Relaxed structures: Fm-3m AgBr(110) on C2/m Ga2O3(100)

3 cells of AgBr(110) on 4 of Ga2O3(100), with [001] along [001]; the film is strained by +1.2% and −0.1% in the plane and −0.5% along its normal. The learned potential PET-MAD placed the film on the substrate, for up to three pairs of terminations. DFT then relaxed up to 6 Å on each side of the interface, with the rest of the substrate held and the rest of the film rigid, and the same atoms of each slab alone.

The interface (33 Ag, 33 Br, 64 Ga and 96 O atoms), relaxed in r2SCAN+rVV10:
226
Lattice="0 5.807 0 -12.1587 0 0 0 0 60.48" pbc="T T F"
O -10.641 1.219 7.915
O -7.601 1.219 7.915
O -4.562 1.219 7.915
O -1.522 1.219 7.915
O -10.639 4.522 7.934
O -7.599 4.522 7.934
O -4.56 4.522 7.934
O -1.52 4.522 7.934
Ga -9.121 5.777 8.192
Ga -6.081 5.777 8.192
Ga -3.042 5.777 8.192
Ga -0.002 5.777 8.192
Ga -10.639 2.866 8.793
Ga -7.6 2.866 8.793
Ga -4.56 2.866 8.793
Ga -1.52 2.866 8.793
O -9.12 2.854 9.855
O -6.08 2.854 9.855
O -3.04 2.854 9.855
O 0 2.854 9.855
O -9.119 5.8 10.083
O -6.079 5.8 10.083
O -3.04 5.8 10.083
O 0 5.8 10.083
Ga -10.639 5.769 11.098
Ga -7.599 5.769 11.098
Ga -4.559 5.769 11.098
Ga -1.52 5.769 11.098
Ga -9.121 2.958 11.804
Ga -6.081 2.958 11.804
Ga -3.042 2.958 11.804
Ga -0.002 2.958 11.804
O -10.641 4.153 11.939
O -7.601 4.153 11.939
O -4.561 4.153 11.939
O -1.522 4.153 11.939
O -10.64 1.573 12.008
O -7.6 1.573 12.008
O -4.561 1.573 12.008
O -1.521 1.573 12.008
O -9.119 2.749 13.827
O -6.079 2.749 13.827
O -3.04 2.749 13.827
O 0 2.749 13.827
O -9.119 0.141 13.915
O -6.079 0.141 13.915
O -3.04 0.141 13.915
O 0 0.141 13.915
Ga -10.639 1.353 13.995
Ga -7.599 1.353 13.995
Ga -4.559 1.353 13.995
Ga -1.52 1.353 13.995
Ga -9.119 4.341 14.803
Ga -6.079 4.341 14.803
Ga -3.04 4.341 14.803
Ga 0 4.341 14.803
O -10.639 4.299 15.842
O -7.599 4.299 15.842
O -4.559 4.299 15.842
O -1.52 4.299 15.842
O -10.639 1.485 15.925
O -7.599 1.485 15.925
O -4.559 1.485 15.925
O -1.52 1.485 15.925
Ga -9.119 1.442 16.964
Ga -6.079 1.442 16.964
Ga -3.04 1.442 16.964
Ga 0 1.442 16.964
Ga -10.639 4.431 17.772
Ga -7.599 4.431 17.772
Ga -4.559 4.431 17.772
Ga -1.52 4.431 17.772
O -9.119 3.035 17.94
O -6.079 3.035 17.94
O -3.04 3.035 17.94
O 0 3.035 17.94
O -9.119 5.643 17.852
O -6.079 5.643 17.852
O -3.04 5.643 17.852
O 0 5.643 17.852
O -10.639 4.206 19.768
O -7.599 4.206 19.768
O -4.559 4.206 19.768
O -1.52 4.206 19.768
O -10.639 1.599 19.857
O -7.599 1.599 19.857
O -4.559 1.599 19.857
O -1.52 1.599 19.857
Ga -9.119 2.811 19.936
Ga -6.079 2.811 19.936
Ga -3.04 2.811 19.936
Ga 0 2.811 19.936
Ga -10.639 5.799 20.744
Ga -7.599 5.799 20.744
Ga -4.559 5.799 20.744
Ga -1.52 5.799 20.744
O -9.119 5.756 21.783
O -6.079 5.756 21.783
O -3.04 5.756 21.783
O 0 5.756 21.783
O -9.119 2.943 21.867
O -6.079 2.943 21.867
O -3.04 2.943 21.867
O 0 2.943 21.867
Ga -10.639 2.9 22.906
Ga -7.599 2.9 22.906
Ga -4.559 2.9 22.906
Ga -1.52 2.9 22.906
Ga -9.119 0.081 23.713
Ga -6.079 0.081 23.713
Ga -3.04 0.081 23.713
Ga 0 0.081 23.713
O -10.639 1.293 23.793
O -7.599 1.293 23.793
O -4.559 1.293 23.793
O -1.52 1.293 23.793
O -10.639 4.492 23.881
O -7.599 4.492 23.881
O -4.559 4.492 23.881
O -1.52 4.492 23.881
O -9.107 5.668 25.702
O -6.079 5.678 25.717
O -3.051 5.668 25.701
O 0 5.659 25.688
O -9.109 3.074 25.799
O -6.079 3.07 25.814
O -3.05 3.074 25.798
O 0 3.075 25.782
Ga -10.632 4.274 25.869
Ga -7.592 4.282 25.891
Ga -4.567 4.282 25.891
Ga -1.526 4.274 25.868
Ga 0.001 1.456 26.614
Ga -9.095 1.46 26.653
Ga -6.08 1.463 26.697
Ga -3.063 1.459 26.651
O -10.639 1.385 27.638
O -1.52 1.384 27.636
O -7.603 1.423 27.718
O -4.556 1.422 27.716
O -10.637 4.413 27.797
O -7.595 4.417 27.837
O -4.564 4.417 27.835
O -1.521 4.413 27.796
Ga -3.03 4.388 28.848
Ga 0 4.358 28.819
Ga -9.128 4.389 28.851
Ga -6.079 4.425 28.895
Ga -10.639 1.459 29.528
Ga -1.52 1.458 29.525
O -0.001 2.685 29.605
Ga -7.598 1.518 29.653
Ga -4.561 1.517 29.651
O -9.174 2.732 29.678
O -2.984 2.73 29.674
O -6.078 2.776 29.741
O 0 0.132 29.846
O -9.138 0.162 29.864
O -6.079 0.212 29.87
O -3.02 0.161 29.863
Ag -8.169 4.884 32.117
Ag -3.958 4.886 32.116
Ag -12.14 5.013 32.159
Br -7.985 2.001 32.351
Br -4.146 2.004 32.354
Br -12.134 2.131 32.515
Br -6.063 4.88 34.108
Br -10.105 4.946 34.163
Br -2.019 4.946 34.159
Ag -10.072 2.036 34.294
Ag -6.064 1.96 34.331
Ag -2.049 2.036 34.285
Ag -12.142 4.928 36.217
Ag -8.065 4.934 36.198
Ag -4.058 4.934 36.197
Br -12.142 2.027 36.324
Br -8.093 2.03 36.286
Br -4.028 2.029 36.284
Ag -10.114 2.03 38.261
Ag -6.062 2.03 38.261
Ag -2.009 2.03 38.261
Br -10.114 4.933 38.261
Br -6.062 4.933 38.261
Br -2.009 4.933 38.261
Br -12.141 2.03 40.28
Br -8.088 2.03 40.28
Br -4.035 2.03 40.28
Ag -12.141 4.933 40.28
Ag -8.088 4.933 40.28
Ag -4.035 4.933 40.28
Ag -10.114 2.03 42.299
Ag -6.062 2.03 42.299
Ag -2.009 2.03 42.299
Br -10.114 4.933 42.299
Br -6.062 4.933 42.299
Br -2.009 4.933 42.299
Br -12.141 2.03 44.318
Br -8.088 2.03 44.318
Br -4.035 2.03 44.318
Ag -12.141 4.933 44.318
Ag -8.088 4.933 44.318
Ag -4.035 4.933 44.318
Ag -10.114 2.03 46.337
Ag -6.062 2.03 46.337
Ag -2.009 2.03 46.337
Br -10.114 4.933 46.337
Br -6.062 4.933 46.337
Br -2.009 4.933 46.337
Ag -12.145 4.942 48.294
Ag -8.092 4.942 48.294
Ag -4.039 4.942 48.294
Br -12.138 2.04 48.402
Br -8.085 2.04 48.402
Br -4.032 2.04 48.402
Br -10.118 4.949 50.309
Br -6.066 4.949 50.309
Br -2.013 4.949 50.309
Ag -10.105 2.044 50.591
Ag -6.052 2.044 50.591
Ag -1.999 2.044 50.591
Ag -12.145 4.949 52.144
Ag -8.092 4.949 52.144
Ag -4.04 4.949 52.144
Br -12.133 2.047 52.523
Br -8.08 2.047 52.523
Br -4.027 2.047 52.523

The strained slab of Fm-3m AgBr(110) alone (33 Ag and 33 Br atoms), relaxed in r2SCAN+rVV10:
66
Lattice="0 5.807 0 -12.1587 0 0 0 0 33.6" pbc="T T F"
Br -8.072 1.473 6.566
Br -0.057 1.472 6.55
Br -4.06 2.618 6.573
Ag -4.037 0.131 7.337
Ag -8.088 3.902 7.433
Ag -0.001 3.906 7.406
Ag -10.143 1.953 8.433
Ag -6.054 2.022 8.492
Ag -2.046 2.029 8.49
Br -6.052 4.943 8.882
Br -2.03 4.936 8.88
Br -10.131 4.952 8.854
Br -12.13 2.041 10.72
Br -8.086 2.041 10.727
Br -4.027 1.966 10.733
Ag -4.037 4.836 10.878
Ag -12.145 4.957 10.868
Ag -8.094 4.956 10.864
Ag -10.112 2.01 12.808
Ag -6.059 2.01 12.808
Ag -2.006 2.01 12.808
Br -10.112 4.913 12.808
Br -6.059 4.913 12.808
Br -2.006 4.913 12.808
Br -12.139 2.01 14.828
Br -8.086 2.01 14.828
Br -4.033 2.01 14.828
Ag -12.139 4.913 14.828
Ag -8.086 4.913 14.828
Ag -4.033 4.913 14.828
Ag -10.112 2.01 16.847
Ag -6.059 2.01 16.847
Ag -2.006 2.01 16.847
Br -10.112 4.913 16.847
Br -6.059 4.913 16.847
Br -2.006 4.913 16.847
Br -12.139 2.01 18.866
Br -8.086 2.01 18.866
Br -4.033 2.01 18.866
Ag -12.139 4.913 18.866
Ag -8.086 4.913 18.866
Ag -4.033 4.913 18.866
Ag -10.112 2.01 20.885
Ag -6.059 2.01 20.885
Ag -2.006 2.01 20.885
Br -10.112 4.913 20.885
Br -6.059 4.913 20.885
Br -2.006 4.913 20.885
Ag -12.142 4.923 22.842
Ag -8.089 4.923 22.842
Ag -4.037 4.923 22.842
Br -12.136 2.02 22.95
Br -8.083 2.02 22.95
Br -4.03 2.02 22.95
Br -10.116 4.929 24.857
Br -6.063 4.929 24.857
Br -2.01 4.929 24.857
Ag -10.103 2.025 25.139
Ag -6.05 2.025 25.139
Ag -1.997 2.025 25.139
Ag -12.143 4.93 26.692
Ag -8.09 4.93 26.692
Ag -4.037 4.93 26.692
Br -12.131 2.028 27.07
Br -8.078 2.028 27.07
Br -4.025 2.028 27.07
